Relaxed structures: P63/mmc Ru(10-10) on Fm-3m BaF2(111)

8 cells of Ru(10-10) on 6 of BaF2(111), with [0001] along [10-1]; the film is strained by +4.7% and +2.0% in the plane and −1.9% along its normal. The learned potential PET-MAD placed the film on the substrate, for up to three pairs of terminations. DFT then relaxed up to 6 Å on each side of the interface, with the rest of the substrate held and the rest of the film rigid, and the same atoms of each slab alone.

The interface (Ba36F72Ru80), relaxed in r2SCAN+rVV10:
188
Lattice="4.3524 0 0 0 22.6157 0 0 0 44.8" pbc="T T F"
F 0.001 -0.002 6.793
F 2.177 3.768 6.793
F 0.001 7.537 6.793
F 2.177 11.306 6.793
F 0.001 15.075 6.793
F 2.177 18.845 6.793
Ba 2.173 1.251 7.618
Ba 4.349 5.02 7.618
Ba 2.173 8.79 7.618
Ba 4.349 12.559 7.618
Ba 2.173 16.328 7.618
Ba 4.349 20.097 7.618
F 4.352 2.509 8.526
F 2.175 6.278 8.526
F 4.352 10.048 8.526
F 2.175 13.817 8.526
F 4.352 17.586 8.526
F 2.175 21.355 8.526
F 2.177 1.258 10.262
F 0.001 5.027 10.262
F 2.177 8.797 10.262
F 0.001 12.566 10.262
F 2.177 16.335 10.262
F 0.001 20.105 10.262
Ba 4.348 2.512 11.172
Ba 2.172 6.282 11.172
Ba 4.348 10.051 11.172
Ba 2.172 13.82 11.172
Ba 4.348 17.59 11.172
Ba 2.172 21.359 11.172
F 0 0 12.073
F 2.176 3.769 12.073
F 0 7.539 12.073
F 2.176 11.308 12.073
F 0 15.077 12.073
F 2.176 18.846 12.073
F 0 2.513 13.85
F 2.176 6.282 13.85
F 0 10.051 13.85
F 2.176 13.821 13.85
F 0 17.59 13.85
F 2.176 21.359 13.85
Ba 0 0 14.738
Ba 2.176 3.769 14.738
Ba 0 7.539 14.738
Ba 2.176 11.308 14.738
Ba 0 15.077 14.738
Ba 2.176 18.846 14.738
F 2.176 1.256 15.627
F 0 5.026 15.627
F 2.176 8.795 15.627
F 0 12.564 15.627
F 2.176 16.334 15.627
F 0 20.103 15.627
F 0 0 17.404
F 2.176 3.769 17.404
F 0 7.539 17.404
F 2.176 11.308 17.404
F 0 15.077 17.404
F 2.176 18.846 17.404
Ba 2.176 1.256 18.292
Ba 0 5.026 18.292
Ba 2.176 8.795 18.292
Ba 0 12.564 18.292
Ba 2.176 16.334 18.292
Ba 0 20.103 18.292
F 0 2.513 19.181
F 2.176 6.282 19.181
F 0 10.051 19.181
F 2.176 13.821 19.181
F 0 17.59 19.181
F 2.176 21.359 19.181
F 2.176 1.256 20.957
F 0 5.026 20.957
F 2.176 8.795 20.957
F 0 12.564 20.957
F 2.176 16.334 20.957
F 0 20.103 20.957
Ba 2.195 6.284 21.832
Ba 4.332 17.592 21.831
Ba 4.335 2.507 21.852
Ba 4.332 10.058 21.865
Ba 2.193 13.815 21.852
Ba 2.196 21.366 21.865
F 2.148 3.767 22.734
F 0.032 7.555 22.738
F 0.027 15.075 22.735
F 2.143 18.863 22.738
F 2.143 11.297 22.792
F 0.033 22.605 22.792
F 4.298 2.491 24.493
F 2.247 6.271 24.455
F 2.227 13.799 24.493
F 4.278 17.579 24.454
F 4.282 10.088 24.558
F 2.244 21.395 24.558
Ba 2.01 3.802 25.388
Ba 0.16 7.518 25.392
Ba 0.162 15.11 25.389
Ba 2.013 18.826 25.39
Ba 0.14 0.007 25.472
Ba 2.034 11.315 25.471
F 2.45 1.423 26.333
F 4.109 5.049 26.259
F 2.393 8.658 26.292
F 4.073 12.733 26.335
F 2.415 16.357 26.257
F 4.131 19.963 26.294
Ru 3.234 2.159 28.368
Ru 3.336 5.064 28.359
Ru 3.162 7.948 28.395
Ru 3.284 13.466 28.368
Ru 3.182 16.372 28.36
Ru 3.356 19.256 28.394
Ru 3.303 10.702 28.513
Ru 3.213 22.011 28.513
Ru 1.058 0.818 29.093
Ru 1.065 3.599 29.065
Ru 1.094 6.487 29.065
Ru 1.044 9.283 29.087
Ru 1.109 12.125 29.093
Ru 1.102 14.906 29.065
Ru 1.073 17.795 29.065
Ru 1.123 20.59 29.087
Ru 3.241 3.625 30.532
Ru 3.253 6.486 30.542
Ru 3.278 14.933 30.532
Ru 3.267 17.795 30.541
Ru 3.263 0.85 30.593
Ru 3.258 9.256 30.6
Ru 3.257 12.158 30.593
Ru 3.261 20.564 30.599
Ru 1.083 2.247 31.305
Ru 1.092 5.049 31.275
Ru 1.071 7.859 31.305
Ru 1.09 10.707 31.31
Ru 1.083 13.554 31.305
Ru 1.073 16.357 31.275
Ru 1.094 19.168 31.305
Ru 1.075 22.014 31.31
Ru 3.257 2.232 32.887
Ru 3.26 5.05 32.878
Ru 3.256 7.871 32.889
Ru 3.261 10.707 32.892
Ru 3.262 13.54 32.887
Ru 3.258 16.358 32.878
Ru 3.263 19.179 32.889
Ru 3.257 22.014 32.892
Ru 1.082 0.812 33.587
Ru 1.082 3.639 33.587
Ru 1.082 6.466 33.587
Ru 1.082 9.293 33.587
Ru 1.082 12.12 33.587
Ru 1.082 14.947 33.587
Ru 1.082 17.774 33.587
Ru 1.082 20.6 33.587
Ru 3.258 0.811 35.174
Ru 3.258 3.638 35.174
Ru 3.258 6.465 35.174
Ru 3.258 9.292 35.174
Ru 3.258 12.119 35.174
Ru 3.258 14.946 35.174
Ru 3.258 17.773 35.174
Ru 3.258 20.6 35.174
Ru 1.088 2.224 35.91
Ru 1.088 5.051 35.91
Ru 1.088 7.878 35.91
Ru 1.088 10.705 35.91
Ru 1.088 13.532 35.91
Ru 1.088 16.359 35.91
Ru 1.088 19.186 35.91
Ru 1.088 22.013 35.91
Ru 3.262 2.223 37.426
Ru 3.262 5.05 37.426
Ru 3.262 7.877 37.426
Ru 3.262 10.704 37.426
Ru 3.262 13.531 37.426
Ru 3.262 16.358 37.426
Ru 3.262 19.185 37.426
Ru 3.262 22.012 37.426
Ru 1.079 0.81 38.031
Ru 1.079 3.637 38.031
Ru 1.079 6.464 38.031
Ru 1.079 9.291 38.031
Ru 1.079 12.118 38.031
Ru 1.079 14.945 38.031
Ru 1.079 17.772 38.031
Ru 1.079 20.599 38.031

The strained slab of P63/mmc Ru(10-10) alone (Ru80), relaxed in r2SCAN+rVV10:
80
Lattice="4.3524 0 0 0 22.6157 0 0 0 23.04" pbc="T T F"
Ru 3.258 2.225 6.713
Ru 3.258 5.052 6.713
Ru 3.258 7.879 6.713
Ru 3.258 10.706 6.713
Ru 3.258 13.533 6.713
Ru 3.258 16.36 6.713
Ru 3.258 19.187 6.713
Ru 3.258 22.014 6.713
Ru 1.085 0.812 7.343
Ru 1.085 3.639 7.343
Ru 1.085 6.466 7.343
Ru 1.085 9.293 7.343
Ru 1.085 12.12 7.343
Ru 1.085 14.947 7.343
Ru 1.085 17.773 7.343
Ru 1.085 20.6 7.343
Ru 3.26 0.812 8.856
Ru 3.26 3.639 8.856
Ru 3.26 6.466 8.856
Ru 3.26 9.293 8.856
Ru 3.26 12.119 8.856
Ru 3.26 14.946 8.856
Ru 3.26 17.773 8.856
Ru 3.26 20.6 8.856
Ru 1.083 2.225 9.582
Ru 1.083 5.052 9.582
Ru 1.083 7.879 9.582
Ru 1.083 10.706 9.582
Ru 1.083 13.533 9.582
Ru 1.083 16.36 9.582
Ru 1.083 19.187 9.582
Ru 1.083 22.014 9.582
Ru 3.26 2.225 11.166
Ru 3.26 5.052 11.166
Ru 3.26 7.879 11.166
Ru 3.26 10.706 11.166
Ru 3.26 13.533 11.166
Ru 3.26 16.36 11.166
Ru 3.26 19.187 11.166
Ru 3.26 22.014 11.166
Ru 1.083 0.812 11.869
Ru 1.083 3.639 11.869
Ru 1.083 6.466 11.869
Ru 1.083 9.293 11.869
Ru 1.083 12.12 11.869
Ru 1.083 14.947 11.869
Ru 1.083 17.774 11.869
Ru 1.083 20.601 11.869
Ru 3.259 0.811 13.456
Ru 3.259 3.638 13.456
Ru 3.259 6.465 13.456
Ru 3.259 9.292 13.456
Ru 3.259 12.119 13.456
Ru 3.259 14.946 13.456
Ru 3.259 17.773 13.456
Ru 3.259 20.6 13.456
Ru 1.089 2.225 14.192
Ru 1.089 5.052 14.192
Ru 1.089 7.879 14.192
Ru 1.089 10.706 14.192
Ru 1.089 13.533 14.192
Ru 1.089 16.36 14.192
Ru 1.089 19.186 14.192
Ru 1.089 22.013 14.192
Ru 3.262 2.224 15.708
Ru 3.262 5.051 15.708
Ru 3.262 7.878 15.708
Ru 3.262 10.704 15.708
Ru 3.262 13.531 15.708
Ru 3.262 16.358 15.708
Ru 3.262 19.185 15.708
Ru 3.262 22.012 15.708
Ru 1.079 0.81 16.312
Ru 1.079 3.637 16.312
Ru 1.079 6.464 16.312
Ru 1.079 9.291 16.312
Ru 1.079 12.118 16.312
Ru 1.079 14.945 16.312
Ru 1.079 17.772 16.312
Ru 1.079 20.599 16.312
